Relaxed structures: Pm-3m NiAl(110) on R3c BiFeO3(11-20)

4 cells of NiAl(110) on 1 of BiFeO3(11-20), with [001] along [1-10-1]; the film is strained by −2.0% and −2.7% in the plane and +1.4% along its normal. The learned potential PET-MAD placed the film on the substrate, for up to three pairs of terminations. DFT then relaxed up to 6 Å on each side of the interface, with the rest of the substrate held and the rest of the film rigid, and the same atoms of each slab alone.

The interface (24 Al, 14 Bi, 14 Fe, 24 Ni and 42 O atoms), relaxed in r2SCAN+rVV10:
118
Lattice="5.5861 0 0 0.056 7.88 0 0 0 44.8" pbc="T T F"
O 1.522 2.334 6.804
O 3.666 6.381 6.963
O 0.535 4.787 7.279
Bi 2.455 4.112 7.651
Fe 5.257 6.23 7.865
Bi 2.62 0.006 8.094
O 0.269 0.144 8.085
Fe 0.297 2.053 8.091
O 4.515 2.692 9.129
O 2.014 6.145 9.228
O 1.663 2.656 9.454
O 4.798 6.052 9.693
O 3.372 0.372 10.331
Fe 3.112 2.246 10.681
Bi 0.065 3.957 10.709
Fe 3.115 6.069 10.736
Bi 0.062 7.845 10.748
O 3.373 4.194 11.098
O 4.91 2.113 11.829
O 1.757 6.564 12.031
O 4.549 6.59 12.212
O 2.11 2.106 12.359
O 0.609 4.245 13.1
Bi 2.832 0.027 13.483
Fe 0.333 2.194 13.483
Bi 2.86 3.967 13.483
Fe 0.361 6.134 13.483
O 0.581 0.304 13.867
O 2.138 6.046 14.608
O 4.521 2.65 14.754
O 1.728 2.65 14.991
O 4.931 6.046 15.138
O 3.374 0.304 15.879
Bi 0.039 0.027 16.262
Fe 3.126 2.194 16.262
Bi 0.067 3.967 16.262
Fe 3.154 6.134 16.262
O 3.402 4.245 16.646
O 4.903 2.106 17.387
O 1.756 6.59 17.533
O 4.549 6.59 17.77
O 2.11 2.106 17.917
O 0.609 4.245 18.658
Bi 2.832 0.027 19.041
Fe 0.333 2.194 19.041
Bi 2.86 3.967 19.041
Fe 0.361 6.134 19.041
O 0.581 0.304 19.425
O 2.138 6.046 20.166
O 4.517 2.645 20.297
O 1.719 2.651 20.535
O 4.921 6.007 20.703
O 3.358 0.298 21.366
Bi 5.524 4.015 21.689
Bi 5.56 0.134 21.767
Fe 3.008 2.223 21.916
Fe 3.104 6.147 21.869
O 3.381 4.248 22.151
O 4.745 2.001 22.919
O 1.723 6.618 23.103
O 1.84 1.754 23.386
O 4.554 6.765 23.385
O 0.385 4.159 24.317
Fe 0.406 5.976 24.284
Fe 0.238 2.34 24.44
Bi 2.802 0.319 24.787
Bi 3.157 4.329 25.417
O 4.158 2.243 25.606
O 1.445 6.5 25.759
O 1.181 1.457 25.89
Al 4.127 2.162 27.429
Al 1.351 2.15 27.526
Al 1.356 6.116 27.506
Al 4.157 6.078 27.676
Ni 5.434 0.172 27.923
Ni 2.694 4.113 27.904
Ni 5.533 4.133 27.908
Ni 2.817 0.176 27.957
Ni 5.5 2.143 29.647
Ni 2.729 2.143 29.702
Al 1.306 0.176 29.786
Al 1.325 4.099 29.833
Al 4.125 4.114 29.813
Ni 2.73 6.069 29.756
Ni 5.554 6.074 29.76
Al 4.118 0.159 29.86
Ni 2.691 0.166 31.813
Ni 5.508 0.16 31.837
Al 1.315 2.133 31.791
Al 4.115 2.131 31.8
Ni 2.731 4.096 31.842
Ni 5.517 4.097 31.832
Al 1.347 6.069 31.82
Al 4.138 6.072 31.822
Al 1.304 0.159 33.878
Al 4.097 0.159 33.878
Ni 2.715 2.129 33.887
Ni 5.508 2.129 33.887
Al 1.332 4.099 33.878
Al 4.125 4.099 33.878
Ni 2.743 6.069 33.887
Ni 5.536 6.069 33.887
Ni 2.7 0.159 35.884
Ni 5.493 0.159 35.884
Al 1.317 2.129 35.931
Al 4.11 2.129 35.931
Ni 2.728 4.099 35.884
Ni 5.521 4.099 35.884
Al 1.345 6.069 35.931
Al 4.138 6.069 35.931
Ni 2.715 2.131 37.879
Ni 5.508 2.131 37.879
Ni 2.743 6.071 37.879
Ni 5.536 6.071 37.879
Al 1.304 0.163 38.05
Al 4.097 0.163 38.05
Al 1.332 4.103 38.05
Al 4.125 4.103 38.05

The slab of R3c BiFeO3(11-20) alone (14 Bi, 14 Fe and 42 O atoms), relaxed in r2SCAN+rVV10:
70
Lattice="5.5861 0 0 0.056 7.88 0 0 0 32" pbc="T T F"
O 1.522 2.334 6.542
O 3.666 6.381 6.7
O 0.535 4.787 7.017
Bi 2.455 4.112 7.389
Fe 5.257 6.23 7.603
Bi 2.62 0.006 7.831
O 0.269 0.144 7.822
Fe 0.297 2.053 7.829
O 4.515 2.692 8.867
O 2.014 6.145 8.966
O 1.663 2.656 9.192
O 4.798 6.052 9.431
O 3.372 0.372 10.068
Fe 3.112 2.246 10.419
Bi 0.065 3.957 10.447
Fe 3.115 6.069 10.474
Bi 0.062 7.845 10.486
O 3.373 4.194 10.836
O 4.91 2.113 11.567
O 1.757 6.564 11.768
O 4.549 6.59 11.95
O 2.11 2.106 12.097
O 0.609 4.245 12.837
Bi 2.832 0.027 13.221
Fe 0.333 2.194 13.221
Bi 2.86 3.967 13.221
Fe 0.361 6.134 13.221
O 0.581 0.304 13.605
O 2.138 6.046 14.345
O 4.521 2.65 14.492
O 1.728 2.65 14.729
O 4.931 6.046 14.876
O 3.374 0.304 15.616
Bi 0.039 0.027 16
Fe 3.126 2.194 16
Bi 0.067 3.967 16
Fe 3.154 6.134 16
O 3.402 4.245 16.384
O 4.903 2.106 17.124
O 1.756 6.59 17.271
O 4.549 6.59 17.508
O 2.11 2.106 17.655
O 0.609 4.245 18.395
Bi 2.832 0.027 18.779
Fe 0.333 2.194 18.779
Bi 2.86 3.967 18.779
Fe 0.361 6.134 18.779
O 0.581 0.304 19.163
O 2.138 6.046 19.904
O 4.528 2.694 20.075
O 1.74 2.674 20.314
O 4.896 5.981 20.425
O 3.348 0.311 21.1
Bi 5.569 0.03 21.495
Fe 3.153 2.179 21.562
Bi 0.034 3.984 21.58
Fe 3.087 6.128 21.643
O 3.386 4.2 22.113
O 4.976 2.048 22.633
O 1.572 6.396 22.709
O 4.383 6.686 23.025
O 2.196 2.006 23.287
Fe 0.273 6.229 24.027
O 0.399 4.319 24.159
Fe 0.063 2.114 24.447
Bi 2.674 3.842 24.474
O 0.459 0.09 24.767
Bi 2.617 0.66 24.982
O 4.063 2.331 25.326
O 1.529 2.355 25.707

The strained slab of Pm-3m NiAl(110) alone (24 Al and 24 Ni atoms), relaxed in r2SCAN+rVV10:
48
Lattice="5.5861 0 0 0.056 7.88 0 0 0 24" pbc="T T F"
Al 1.309 2.13 6.744
Al 4.102 2.131 6.744
Al 1.337 6.071 6.744
Al 4.13 6.07 6.744
Ni 2.691 0.161 6.989
Ni 5.484 0.161 6.989
Ni 2.719 4.101 6.989
Ni 5.512 4.101 6.989
Al 1.295 0.16 8.914
Al 4.088 0.16 8.914
Ni 2.705 2.13 8.923
Ni 5.498 2.13 8.923
Al 1.323 4.1 8.914
Al 4.116 4.1 8.913
Ni 2.733 6.07 8.923
Ni 5.526 6.07 8.923
Ni 2.691 0.16 10.945
Ni 5.484 0.16 10.945
Ni 2.719 4.1 10.945
Ni 5.512 4.1 10.945
Al 1.309 2.13 10.965
Al 4.102 2.13 10.965
Al 1.337 6.07 10.965
Al 4.13 6.07 10.965
Al 1.295 0.16 13.015
Al 4.088 0.16 13.015
Ni 2.706 2.13 13.023
Ni 5.499 2.13 13.023
Al 1.323 4.1 13.015
Al 4.115 4.1 13.015
Ni 2.734 6.07 13.023
Ni 5.527 6.07 13.023
Ni 2.691 0.159 15.02
Ni 5.484 0.159 15.02
Ni 2.719 4.099 15.02
Ni 5.512 4.099 15.02
Al 1.308 2.13 15.068
Al 4.101 2.13 15.068
Al 1.336 6.07 15.068
Al 4.129 6.07 15.068
Ni 2.705 2.132 17.015
Ni 5.498 2.132 17.015
Ni 2.733 6.072 17.015
Ni 5.526 6.072 17.015
Al 1.295 0.163 17.186
Al 4.088 0.163 17.186
Al 1.323 4.103 17.186
Al 4.116 4.103 17.186

The interface (24 Al, 14 Bi, 14 Fe, 24 Ni and 42 O atoms), relaxed in r2SCAN+rVV10:
118
Lattice="5.5861 0 0 0.056 7.88 0 0 0 44.8" pbc="T T F"
O 4.912 6.392 6.921
O 4.063 2.025 7.091
O 0.681 3.94 7.565
Bi 3.659 0.005 7.805
Bi 2.898 3.822 8.037
Fe 0.043 2.312 8.233
Fe 0.363 5.732 8.237
O 0.051 0.487 8.577
O 2.006 5.811 9.168
O 1.801 2.571 9.453
O 4.423 2.894 9.568
O 4.821 5.988 9.782
O 3.378 0.286 10.463
Fe 3.048 6.154 10.796
Bi 5.575 0.065 10.904
Fe 3.067 2.179 10.861
Bi 5.564 4.093 11.037
O 3.353 4.306 11.363
O 4.871 2.115 12.046
O 1.758 6.572 12.162
O 4.549 6.59 12.389
O 2.11 2.106 12.536
O 0.609 4.245 13.276
Bi 2.832 0.027 13.66
Fe 0.333 2.194 13.66
Bi 2.86 3.967 13.66
Fe 0.361 6.134 13.66
O 0.581 0.304 14.044
O 2.138 6.046 14.784
O 4.521 2.65 14.931
O 1.728 2.65 15.168
O 4.931 6.046 15.315
O 3.374 0.304 16.055
Bi 0.039 0.027 16.439
Fe 3.126 2.194 16.439
Bi 0.067 3.967 16.439
Fe 3.154 6.134 16.439
O 3.402 4.245 16.823
O 4.903 2.106 17.563
O 1.756 6.59 17.71
O 4.549 6.59 17.947
O 2.11 2.106 18.094
O 0.609 4.245 18.834
Bi 2.832 0.027 19.218
Fe 0.333 2.194 19.218
Bi 2.86 3.967 19.218
Fe 0.361 6.134 19.218
O 0.581 0.304 19.602
O 2.138 6.046 20.342
O 4.515 2.667 20.431
O 1.729 2.625 20.744
O 4.887 6.04 20.802
O 3.426 0.31 21.617
Bi 0.017 0.028 21.916
Bi 0.075 4.019 21.903
Fe 3.147 2.234 22.01
Fe 3.161 6.1 22.035
O 3.451 4.201 22.3
O 5.014 2.079 22.91
O 1.95 6.372 23.449
O 4.64 6.493 23.396
O 2.241 2.151 23.798
O 0.674 4.138 24.411
Fe 0.444 6.149 24.54
Fe 0.355 2.162 24.563
Bi 2.923 4.05 24.934
O 0.694 0.296 24.973
Bi 2.938 0.293 24.985
O 4.304 2.294 25.576
O 0.144 5.859 26.442
Al 4.327 2.282 27.38
Al 1.579 2.296 27.588
Al 1.565 6.232 27.574
Al 4.342 6.238 27.579
Ni 2.902 0.288 27.71
Ni 2.914 4.269 27.723
Ni 0.162 0.385 27.802
Ni 0.161 4.204 27.79
Ni 0.136 2.329 29.613
Al 4.33 0.341 29.679
Al 1.539 0.355 29.71
Ni 2.969 2.308 29.652
Al 1.563 4.275 29.712
Al 4.349 4.289 29.684
Ni 0.186 6.258 29.675
Ni 2.966 6.251 29.681
Ni 0.143 0.349 31.719
Ni 2.944 0.358 31.718
Al 1.552 2.321 31.712
Al 4.354 2.322 31.715
Ni 0.172 4.294 31.73
Ni 2.969 4.293 31.711
Al 1.583 6.261 31.737
Al 4.376 6.261 31.732
Al 1.542 0.342 33.78
Al 4.335 0.342 33.78
Ni 0.16 2.312 33.788
Ni 2.953 2.312 33.788
Al 1.57 4.282 33.78
Al 4.363 4.282 33.78
Ni 0.188 6.252 33.788
Ni 2.981 6.252 33.788
Ni 0.145 0.342 35.785
Ni 2.938 0.342 35.785
Al 1.556 2.312 35.833
Al 4.349 2.312 35.833
Ni 0.173 4.281 35.785
Ni 2.966 4.281 35.785
Al 1.583 6.252 35.833
Al 4.377 6.252 35.833
Ni 0.16 2.314 37.78
Ni 2.953 2.314 37.78
Ni 0.188 6.254 37.78
Ni 2.981 6.254 37.78
Al 1.542 0.345 37.952
Al 4.335 0.345 37.952
Al 1.57 4.285 37.952
Al 4.363 4.285 37.952

The slab of R3c BiFeO3(11-20) alone (14 Bi, 14 Fe and 42 O atoms), relaxed in r2SCAN+rVV10:
70
Lattice="5.5861 0 0 0.056 7.88 0 0 0 33.6" pbc="T T F"
O 4.912 6.392 7.271
O 4.063 2.025 7.441
O 0.681 3.94 7.915
Bi 3.659 0.005 8.155
Bi 2.898 3.822 8.387
Fe 0.043 2.312 8.583
Fe 0.363 5.732 8.587
O 0.051 0.487 8.926
O 2.006 5.811 9.518
O 1.801 2.571 9.802
O 4.423 2.894 9.918
O 4.821 5.988 10.131
O 3.378 0.286 10.813
Fe 3.048 6.154 11.145
Fe 3.067 2.179 11.211
Bi 5.575 0.065 11.253
Bi 5.564 4.093 11.387
O 3.353 4.306 11.713
O 4.871 2.115 12.395
O 1.758 6.572 12.512
O 4.549 6.59 12.739
O 2.11 2.106 12.885
O 0.609 4.245 13.626
Bi 2.832 0.027 14.01
Fe 0.333 2.194 14.01
Bi 2.86 3.967 14.01
Fe 0.361 6.134 14.01
O 0.581 0.304 14.393
O 2.138 6.046 15.134
O 4.521 2.65 15.281
O 1.728 2.65 15.518
O 4.931 6.046 15.664
O 3.374 0.304 16.405
Bi 0.039 0.027 16.789
Fe 3.126 2.194 16.789
Bi 0.067 3.967 16.789
Fe 3.154 6.134 16.789
O 3.402 4.245 17.172
O 4.903 2.106 17.913
O 1.756 6.59 18.06
O 4.549 6.59 18.297
O 2.11 2.106 18.444
O 0.609 4.245 19.184
Bi 2.832 0.027 19.568
Fe 0.333 2.194 19.568
Bi 2.86 3.967 19.568
Fe 0.361 6.134 19.568
O 0.581 0.304 19.952
O 2.138 6.046 20.692
O 4.548 2.66 20.86
O 1.766 2.646 21.088
O 4.925 5.995 21.23
O 3.385 0.323 21.862
Bi 0.006 0.144 22.236
Bi 0.054 4.003 22.346
Fe 3.139 6.133 22.375
Fe 3.059 2.203 22.46
O 3.457 4.237 22.841
O 4.868 1.984 23.447
O 4.53 6.852 23.73
O 1.878 6.5 23.846
O 2.035 1.921 24.074
O 0.089 4.37 24.698
Fe 0.35 1.889 25.063
Fe 0.145 6.265 25.094
Bi 2.978 7.82 25.211
Bi 3.617 4.017 25.364
O 0.699 0.094 25.698
O 4.114 6.006 26.166
O 4.676 2.428 26.268

The interface (24 Al, 14 Bi, 14 Fe, 24 Ni and 42 O atoms), relaxed in r2SCAN+rVV10:
118
Lattice="5.5861 0 0 0.056 7.88 0 0 0 44.8" pbc="T T F"
O 1.236 6.651 6.833
O 1.953 2.045 7.189
Bi 2.511 0.028 7.833
O 0.556 4.12 7.836
Bi 2.807 3.88 8.087
Fe 0.474 5.918 8.325
Fe 0.45 2.299 8.449
O 0.591 0.458 8.76
O 2.131 5.901 9.332
O 4.46 2.699 9.429
O 1.821 2.822 9.756
O 4.902 6.094 9.77
O 3.373 0.312 10.594
Fe 3.128 6.19 10.917
Bi 0.006 0.077 10.975
Fe 3.163 2.195 10.956
Bi 5.613 4.102 11.055
O 3.432 4.306 11.373
O 4.884 2.174 12.078
O 1.757 6.551 12.24
O 4.549 6.59 12.44
O 2.11 2.106 12.587
O 0.609 4.245 13.327
Bi 2.832 0.027 13.711
Fe 0.333 2.194 13.711
Bi 2.86 3.967 13.711
Fe 0.361 6.134 13.711
O 0.581 0.304 14.095
O 2.138 6.046 14.835
O 4.521 2.65 14.982
O 1.728 2.65 15.219
O 4.931 6.046 15.366
O 3.374 0.304 16.106
Bi 0.039 0.027 16.49
Fe 3.126 2.194 16.49
Bi 0.067 3.967 16.49
Fe 3.154 6.134 16.49
O 3.402 4.245 16.874
O 4.903 2.106 17.614
O 1.756 6.59 17.761
O 4.549 6.59 17.998
O 2.11 2.106 18.145
O 0.609 4.245 18.885
Bi 2.832 0.027 19.269
Fe 0.333 2.194 19.269
Bi 2.86 3.967 19.269
Fe 0.361 6.134 19.269
O 0.581 0.304 19.653
O 2.138 6.046 20.393
O 4.528 2.62 20.524
O 1.71 2.638 20.786
O 4.906 6.097 20.904
O 3.328 0.328 21.675
Bi 5.57 0.063 21.941
Bi 5.599 4.032 21.968
Fe 3.087 2.24 22.1
Fe 3.093 6.133 22.077
O 3.394 4.243 22.274
O 4.849 2.175 23.142
O 1.531 6.441 23.053
O 4.387 6.511 23.608
O 2.194 2.144 23.851
O 0.684 4.207 24.494
Fe 0.379 6.186 24.53
Fe 0.413 2.186 24.59
O 0.589 0.295 24.969
Bi 2.873 4.126 25.049
Bi 2.835 0.142 25.059
O 1.984 6.077 25.726
O 0.105 2.503 26.516
Al 1.615 6.009 27.504
Al 1.553 2.059 27.612
Al 4.329 2.054 27.64
Al 4.382 6 27.684
Ni 2.976 0.141 27.806
Ni 2.955 3.988 27.81
Ni 0.163 4.097 27.837
Ni 0.131 0.032 27.869
Ni 0.157 2.036 29.741
Ni 0.215 5.957 29.716
Ni 2.961 5.985 29.696
Al 1.546 0.076 29.755
Al 4.343 0.059 29.787
Ni 2.962 2.05 29.761
Al 1.57 3.999 29.766
Al 4.362 4.017 29.774
Ni 0.151 0.068 31.797
Ni 2.939 0.075 31.789
Al 1.558 2.04 31.807
Al 4.352 2.039 31.809
Ni 0.176 4.006 31.8
Ni 2.969 4.009 31.785
Al 1.588 5.978 31.793
Al 4.379 5.979 31.786
Al 1.544 0.072 33.854
Al 4.337 0.072 33.854
Ni 0.162 2.042 33.862
Ni 2.955 2.042 33.862
Al 1.572 4.013 33.854
Al 4.365 4.013 33.854
Ni 0.19 5.982 33.862
Ni 2.983 5.982 33.862
Ni 0.147 0.072 35.86
Ni 2.94 0.072 35.86
Al 1.558 2.042 35.907
Al 4.351 2.042 35.907
Ni 0.175 4.012 35.86
Ni 2.968 4.012 35.86
Al 1.586 5.982 35.907
Al 4.379 5.982 35.907
Ni 0.162 2.045 37.855
Ni 2.955 2.045 37.855
Ni 0.19 5.984 37.855
Ni 2.983 5.984 37.855
Al 1.544 0.076 38.026
Al 4.337 0.076 38.026
Al 1.572 4.016 38.026
Al 4.365 4.016 38.026

The slab of R3c BiFeO3(11-20) alone (14 Bi, 14 Fe and 42 O atoms), relaxed in r2SCAN+rVV10:
70
Lattice="5.5861 0 0 0.056 7.88 0 0 0 33.6" pbc="T T F"
O 1.236 6.651 7.244
O 1.953 2.045 7.599
Bi 2.511 0.028 8.243
O 0.556 4.12 8.246
Bi 2.807 3.88 8.498
Fe 0.474 5.918 8.736
Fe 0.45 2.299 8.86
O 0.591 0.458 9.17
O 2.131 5.901 9.743
O 4.46 2.699 9.84
O 1.821 2.822 10.166
O 4.902 6.094 10.181
O 3.373 0.312 11.005
Fe 3.128 6.19 11.327
Bi 0.006 0.077 11.386
Fe 3.163 2.195 11.366
Bi 5.613 4.102 11.466
O 3.432 4.306 11.784
O 4.884 2.174 12.489
O 1.757 6.551 12.651
O 4.549 6.59 12.851
O 2.11 2.106 12.997
O 0.609 4.245 13.738
Bi 2.832 0.027 14.122
Fe 0.333 2.194 14.122
Bi 2.86 3.967 14.122
Fe 0.361 6.134 14.122
O 0.581 0.304 14.505
O 2.138 6.046 15.246
O 4.521 2.65 15.392
O 1.728 2.65 15.63
O 4.931 6.046 15.776
O 3.374 0.304 16.517
Bi 0.039 0.027 16.901
Fe 3.126 2.194 16.901
Bi 0.067 3.967 16.901
Fe 3.154 6.134 16.901
O 3.402 4.245 17.285
O 4.903 2.106 18.025
O 1.756 6.59 18.172
O 4.549 6.59 18.409
O 2.11 2.106 18.555
O 0.609 4.245 19.296
Bi 2.832 0.027 19.68
Fe 0.333 2.194 19.68
Bi 2.86 3.967 19.68
Fe 0.361 6.134 19.68
O 0.581 0.304 20.064
O 2.138 6.046 20.804
O 4.504 2.708 20.946
O 1.708 2.685 21.176
O 4.922 6.018 21.359
O 3.328 0.29 22.058
Bi 5.613 3.933 22.432
Bi 5.58 0.019 22.513
Fe 3.048 2.167 22.485
Fe 3.136 6.174 22.487
O 3.382 4.276 22.929
O 4.798 2.082 23.474
O 1.706 6.601 23.734
O 4.538 6.643 24.042
O 1.959 2.217 24.064
O 0.359 4.154 25.113
Bi 2.774 3.959 25.161
Fe 0.415 6.1 25.187
Fe 5.463 2.236 25.266
Bi 2.595 0.099 25.446
O 0.515 0.525 25.653
O 3.838 2.37 26.157
O 1.853 6.171 26.351
